Relaxed structures: Pmmn Cu3Ge(001) on P-6m2 WN(10-12)

3 cells of Cu3Ge(001) on 4 of WN(10-12), with [110] along [4-2-2-3]; the film is strained by +4.6% and −4.5% in the plane and +0.4% along its normal. The learned potential PET-MAD placed the film on the substrate, for up to three pairs of terminations. DFT then relaxed up to 6 Å on each side of the interface, with the rest of the substrate held and the rest of the film rigid, and the same atoms of each slab alone.

The interface (54 Cu, 18 Ge, 40 N and 40 W atoms), relaxed in r2SCAN+rVV10:
152
Lattice="2.8449 5.7113 0 -8.5346 5.7113 0 0 0 38.4" pbc="T T F"
N -5.688 4.774 6.657
N -2.844 4.774 6.657
N 0.001 4.774 6.657
N -5.688 10.486 6.657
W -4.264 3.651 7.391
W -1.419 3.651 7.391
W 1.426 3.651 7.391
W -4.264 9.362 7.391
N -1.421 1.555 7.819
N -7.111 7.266 7.819
N -4.266 7.266 7.819
N -1.421 7.266 7.819
W 0.002 0.154 8.446
W -5.688 5.865 8.446
W -2.843 5.865 8.446
W 0.002 5.865 8.446
N -2.841 3.664 9.02
N 0.004 3.664 9.02
N -5.685 9.375 9.02
N -2.841 9.375 9.02
W -1.42 2.228 9.791
W -7.109 7.94 9.791
W -4.265 7.94 9.791
W -1.42 7.94 9.791
N -7.112 5.83 10.126
N -4.268 5.83 10.126
N -1.423 5.83 10.126
N 1.422 5.83 10.126
W -5.689 4.408 10.996
W -2.844 4.408 10.996
W 0.001 4.408 10.996
W -5.689 10.119 10.996
N -2.845 2.233 11.412
N 0 2.233 11.412
N -5.69 7.944 11.412
N -2.845 7.944 11.412
W -7.112 6.506 12.233
W -4.267 6.506 12.233
W -1.422 6.506 12.233
W 1.422 6.506 12.233
N -4.267 4.359 12.648
N -1.422 4.359 12.648
N 1.422 4.359 12.648
N -4.267 10.07 12.648
W -2.824 2.948 13.457
W -0.018 2.945 13.479
W -5.685 8.636 13.479
W -2.86 8.652 13.453
N -0.01 0.751 13.913
N -5.693 6.453 13.928
N -2.845 6.465 13.919
N -0.001 6.471 13.912
W -7.112 5.045 14.726
W -4.272 5.048 14.736
W 1.398 5.044 14.722
W -1.411 5.041 14.753
N -4.271 2.936 15.092
N 1.409 2.898 15.118
N -4.28 8.63 15.118
N -1.414 2.951 15.181
W -2.842 7.24 15.925
W 0.014 7.243 15.922
W -0.019 1.494 15.957
W -5.708 7.178 15.97
N -5.708 10.745 16.332
N -5.71 5.048 16.389
N -2.843 5.056 16.383
N -0.02 5.052 16.407
W 1.413 3.588 17.207
W -4.312 9.341 17.225
W -4.275 3.692 17.261
W -1.445 3.696 17.395
N -1.436 1.555 17.511
N -7.137 7.171 17.494
N -4.284 7.258 17.484
N -1.382 7.327 17.452
W -2.756 5.95 18.335
W 2.754 5.737 18.365
W 0.011 5.883 18.393
W -5.514 5.722 18.467
Ge 0.315 3.461 19.505
Cu -3.032 8.832 19.491
Cu -5.775 8.906 19.526
Cu -3.65 4.046 19.849
Cu -1.823 2.25 19.867
Cu -1.399 4.839 20.433
Cu -7.223 4.876 20.371
Ge -1.295 7.405 20.376
Cu 0.294 1.328 20.567
Cu -3.615 6.561 20.643
Cu 1.321 5.37 20.677
Ge -5.913 6.784 20.857
Cu -5.205 4.462 21.997
Cu -7.105 8.508 22.13
Ge -4.704 9.173 22.244
Cu -0.43 6.255 22.328
Ge -1.052 1.613 22.45
Ge -2.772 5.216 22.418
Cu -3.135 2.931 22.918
Cu -7.293 5.967 22.897
Cu -2.581 7.737 22.854
Cu -0.683 3.943 22.984
Cu -4.845 6.791 23.04
Cu 1.717 4.968 23.116
Cu -5.869 8.703 24.436
Cu -3.519 9.697 24.377
Cu 0.294 2.081 24.458
Cu -4.032 4.852 24.462
Cu -1.673 5.894 24.525
Cu 0.707 6.822 24.563
Ge 0.503 4.439 25.237
Ge -6.135 6.343 25.237
Ge -1.393 8.246 25.237
Cu -1.867 3.486 25.267
Cu -3.764 7.294 25.267
Cu -5.66 11.101 25.267
Cu -5.186 4.439 26.73
Cu -0.445 6.342 26.73
Cu -7.083 8.246 26.73
Ge -0.919 1.583 26.76
Ge -2.816 5.39 26.76
Ge -4.712 9.198 26.76
Cu -3.061 3.021 27.47
Cu -0.675 3.953 27.47
Cu 1.68 4.924 27.47
Cu -7.313 5.856 27.47
Cu -4.957 6.828 27.47
Cu -2.572 7.76 27.47
Cu 0.253 2.066 28.991
Cu -3.986 4.909 28.992
Cu -1.644 5.873 28.991
Cu 0.756 6.813 28.992
Cu -5.882 8.717 28.992
Cu -3.54 9.681 28.991
Cu -1.867 3.489 29.63
Ge 0.505 4.438 29.646
Ge -6.133 6.342 29.646
Cu -3.763 7.296 29.63
Ge -1.392 8.245 29.646
Cu -5.66 11.104 29.63
Cu -5.186 4.436 31.256
Cu -0.445 6.34 31.256
Cu -7.083 8.244 31.256
Ge -0.918 1.581 31.421
Ge -2.815 5.388 31.421
Ge -4.712 9.196 31.421
Cu -3.052 3.019 31.795
Cu -0.675 3.95 31.797
Cu 1.689 4.923 31.795
Cu -7.313 5.854 31.797
Cu -4.949 6.827 31.795
Cu -2.571 7.758 31.797

The strained slab of Pmmn Cu3Ge(001) alone (54 Cu and 18 Ge atoms), relaxed in r2SCAN+rVV10:
72
Lattice="2.8449 5.7113 0 -8.5346 5.7113 0 0 0 25.6" pbc="T T F"
Cu 0.252 2.093 6.96
Cu -4.004 4.938 6.96
Cu -1.645 5.901 6.96
Cu 0.738 6.841 6.96
Cu -5.9 8.746 6.96
Cu -3.542 9.709 6.961
Ge 0.494 4.468 7.327
Ge -6.144 6.372 7.327
Ge -1.403 8.275 7.326
Cu -1.877 3.515 7.508
Cu -3.773 7.323 7.508
Cu -5.67 11.131 7.508
Ge -0.929 1.613 9.101
Cu -5.196 4.469 9.131
Ge -2.825 5.421 9.101
Cu -0.455 6.375 9.13
Cu -7.093 8.276 9.13
Ge -4.722 9.228 9.101
Cu -3.082 3.051 9.79
Cu -0.676 3.986 9.789
Cu 1.659 4.954 9.789
Cu -7.314 5.889 9.79
Cu -4.979 6.857 9.788
Cu -2.573 7.793 9.79
Cu 0.252 2.098 11.302
Cu -4.008 4.943 11.302
Cu -1.643 5.904 11.302
Cu 0.733 6.846 11.302
Cu -5.905 8.75 11.302
Cu -3.54 9.712 11.302
Ge 0.492 4.472 12.042
Ge -6.146 6.376 12.042
Ge -1.405 8.28 12.042
Cu -1.879 3.52 12.072
Cu -3.775 7.327 12.072
Cu -5.672 11.135 12.072
Cu -5.198 4.472 13.535
Cu -0.456 6.376 13.535
Cu -7.094 8.28 13.535
Ge -0.93 1.616 13.566
Ge -2.827 5.423 13.566
Ge -4.724 9.231 13.566
Cu -3.072 3.054 14.276
Cu -0.687 3.986 14.276
Cu 1.669 4.958 14.276
Cu -7.325 5.89 14.276
Cu -4.969 6.862 14.276
Cu -2.583 7.793 14.276
Cu 0.242 2.099 15.796
Cu -3.997 4.943 15.798
Cu -1.655 5.907 15.796
Cu 0.745 6.846 15.798
Cu -5.894 8.75 15.798
Cu -3.552 9.714 15.796
Cu -1.878 3.522 16.435
Cu -3.775 7.33 16.435
Cu -5.671 11.137 16.435
Ge 0.493 4.471 16.451
Ge -6.145 6.375 16.451
Ge -1.403 8.279 16.451
Cu -5.198 4.47 18.061
Cu -0.456 6.373 18.061
Cu -7.094 8.277 18.061
Ge -0.93 1.614 18.227
Ge -2.826 5.422 18.227
Ge -4.723 9.229 18.227
Cu -3.064 3.053 18.6
Cu -0.686 3.984 18.602
Cu 1.678 4.957 18.6
Cu -7.324 5.888 18.602
Cu -4.96 6.86 18.6
Cu -2.583 7.791 18.602

The strained slab of Pmmn Cu3Ge(001) alone (54 Cu and 18 Ge atoms), relaxed in r2SCAN+rVV10:
72
Lattice="2.8449 5.7113 0 -8.5346 5.7113 0 0 0 25.6" pbc="T T F"
Ge -3.63 3.577 6.779
Ge 1.112 5.481 6.779
Ge -5.526 7.384 6.779
Cu -1.259 4.529 6.883
Cu -7.897 6.432 6.883
Cu -3.155 8.336 6.883
Cu -1.509 2.127 7.524
Cu 0.888 3.123 7.524
Cu -5.749 5.027 7.524
Cu -3.405 5.934 7.524
Cu -1.008 6.93 7.524
Cu -5.302 9.742 7.524
Cu -2.462 4.056 9.034
Cu -0.056 5.001 9.034
Cu 2.28 5.959 9.034
Cu -6.694 6.905 9.034
Cu -4.358 7.863 9.034
Cu -1.953 8.808 9.034
Ge -0.311 2.624 9.752
Cu -4.578 5.48 9.791
Ge -2.207 6.432 9.752
Cu 0.163 7.384 9.791
Cu -6.475 9.288 9.791
Ge -4.104 10.239 9.752
Ge -3.63 3.576 11.338
Cu -1.259 4.528 11.28
Ge 1.111 5.48 11.338
Cu -7.897 6.432 11.28
Ge -5.527 7.384 11.338
Cu -3.156 8.336 11.28
Cu -1.497 2.137 12.079
Cu 0.874 3.112 12.08
Cu -5.764 5.016 12.08
Cu -3.393 5.945 12.079
Cu -1.023 6.919 12.08
Cu -5.29 9.752 12.079
Cu -2.443 4.062 13.522
Cu -0.075 4.995 13.523
Cu 2.298 5.966 13.522
Cu -6.713 6.899 13.523
Cu -4.34 7.87 13.522
Cu -1.972 8.802 13.523
Ge -0.309 2.624 14.251
Cu -4.578 5.48 14.313
Ge -2.206 6.431 14.251
Cu 0.164 7.384 14.313
Cu -6.474 9.288 14.313
Ge -4.103 10.239 14.251
Ge -3.626 3.577 15.792
Cu -1.256 4.529 15.767
Ge 1.115 5.481 15.792
Cu -7.894 6.433 15.767
Ge -5.523 7.385 15.792
Cu -3.153 8.337 15.767
Cu -1.475 2.15 16.51
Cu 0.854 3.102 16.509
Cu -5.784 5.006 16.509
Cu -3.372 5.957 16.51
Cu -1.042 6.909 16.509
Cu -5.269 9.765 16.51
Cu -2.431 4.076 18.017
Cu -0.079 4.99 18.018
Cu 2.31 5.98 18.017
Cu -6.717 6.893 18.018
Cu -4.328 7.883 18.017
Cu -1.976 8.797 18.018
Cu -4.576 5.484 18.653
Cu 0.165 7.388 18.653
Cu -6.473 9.291 18.653
Ge -0.311 2.63 18.758
Ge -2.207 6.437 18.758
Ge -4.104 10.245 18.758
